Relaxed surfaces of Ti9N6Zn6Sn2 (P-1)

Miller indices refer to the conventional cell with roughly a = 5.2 Å, b = 5.2 Å, c = 12.7 Å, alpha = 93.9°, beta = 82.2°, gamma = 120.0°. A slab's termination, or an adsorbate's site, needn't be the most stable one. Unless it was free, the lattice is the bulk crystal's, which may come from another functional.

A (001) slab (6 N, 2 Sn, 9 Ti and 6 Zn atoms), relaxed in r2SCAN:
23
Lattice="5.205 0 0 2.5967 4.512 0 0 0 27.0399" pbc="T T F"
Sn 6.886 3.051 7.666
Zn 3.026 0.715 8.993
Zn 5.629 0.873 8.995
Zn 4.199 3.049 8.989
Ti 6.843 3.048 10.916
Ti 1.668 0.041 11.258
Ti 4.27 1.544 11.257
N 5.132 0.026 12.27
N 2.528 1.56 12.269
N 5.153 3.048 12.281
Ti 6.009 1.601 13.52
Ti 3.405 3.049 13.52
Ti 6.006 4.497 13.52
N 1.686 0.026 14.771
N 4.287 1.56 14.77
N 6.863 3.049 14.758
Ti 5.149 0.042 15.783
Ti 2.546 1.545 15.782
Ti 5.173 3.049 16.124
Zn 3.79 0.713 18.045
Zn 1.187 0.871 18.046
Zn 2.612 3.048 18.051
Sn 5.129 3.047 19.374
